Relaxed surfaces of BaNb5O8 (P4/m)

Miller indices refer to the conventional cell with roughly a = 6.7 Å, c = 4.2 Å. A slab's termination, or an adsorbate's site, needn't be the most stable one. Unless it was free, the lattice is the bulk crystal's, which may come from another functional.

A (100) slab (4 Ba, 20 Nb and 32 O atoms), relaxed in r2SCAN:
56
Lattice="7.7993 0 0 3.45 6.9948 0 0 0 29.0467" pbc="T T F"
Ba 0.19 0.118 8.241
O 8.55 2.721 8.57
O 6.223 6.465 8.57
O 9.092 5.653 9.149
Nb 4.392 0.343 9.263
O 3.441 2.14 9.25
Nb 2.25 3.787 9.263
O 6.209 1.356 9.925
O 3.963 4.968 9.925
O 1.165 0.724 10.519
Nb 7.919 2.558 10.517
O 6.808 4.233 10.496
Nb 5.797 5.97 10.517
Nb 2.814 1.75 11.223
Nb 8.486 5.276 11.179
Nb 5.523 1.014 11.836
Nb 3.353 4.504 11.836
O 4.478 2.784 11.963
O 10.112 6.288 11.969
O 7.272 2.106 12.529
O 5.105 5.59 12.529
Nb 8.954 3.154 13.131
O 7.822 4.864 13.144
Nb 6.789 6.635 13.131
O 2.179 1.355 13.175
O 5.012 0.682 13.864
O 2.828 4.193 13.864
Ba 0.007 0.004 14.513
Ba 5.618 3.493 14.534
O 8.412 2.815 15.183
O 6.246 6.299 15.183
Nb 4.47 0.343 15.916
O 3.446 2.143 15.872
Nb 2.285 3.857 15.916
O 9.052 5.628 15.903
O 6.152 1.392 16.518
O 3.97 4.902 16.518
O 1.147 0.713 17.084
O 6.762 4.205 17.078
Nb 7.901 2.483 17.21
Nb 5.722 5.988 17.21
Nb 2.81 1.747 17.823
Nb 8.388 5.216 17.868
Nb 5.505 0.939 18.529
O 4.46 2.773 18.528
Nb 3.278 4.522 18.529
O 10.066 6.259 18.551
O 7.215 2.141 19.122
O 5.112 5.524 19.122
O 2.184 1.358 19.796
Nb 9.032 3.154 19.784
Nb 6.824 6.705 19.784
O 7.782 4.839 19.897
O 4.874 0.776 20.477
O 2.852 4.028 20.477
Ba 5.435 3.379 20.806

A (100) slab (2 Ba, 10 Nb and 16 O atoms), relaxed in r2SCAN with the first 11 atoms held:
28
Lattice="4.1184 0 0 0 6.6233 0 0 0 28.3906" pbc="T T F"
Nb 2.059 5.22 11.869
O 0 5.27 11.964
O 2.059 0.656 12.525
Nb 2.059 2.654 13.12
O 0 2.56 13.17
O 2.059 4.625 13.867
Ba 0 0 14.523
O 2.059 1.999 15.179
Nb 2.059 3.969 15.926
O 0 4.064 15.876
O 2.059 5.967 16.522
Ba 0 0.118 8.267
O 2.059 1.955 8.572
O 0 4.052 9.171
Nb 2.059 3.867 9.255
O 2.059 5.97 9.888
O 0 1.355 10.502
Nb 2.059 1.447 10.585
Nb 0 3.323 11.228
O 0 1.34 17.036
Nb 2.059 1.374 17.145
Nb 0 3.284 17.842
O 0 5.255 18.536
Nb 2.059 5.283 18.661
O 2.059 0.604 19.111
Nb 2.059 2.504 19.681
O 0 2.515 19.762
O 2.059 4.399 20.298
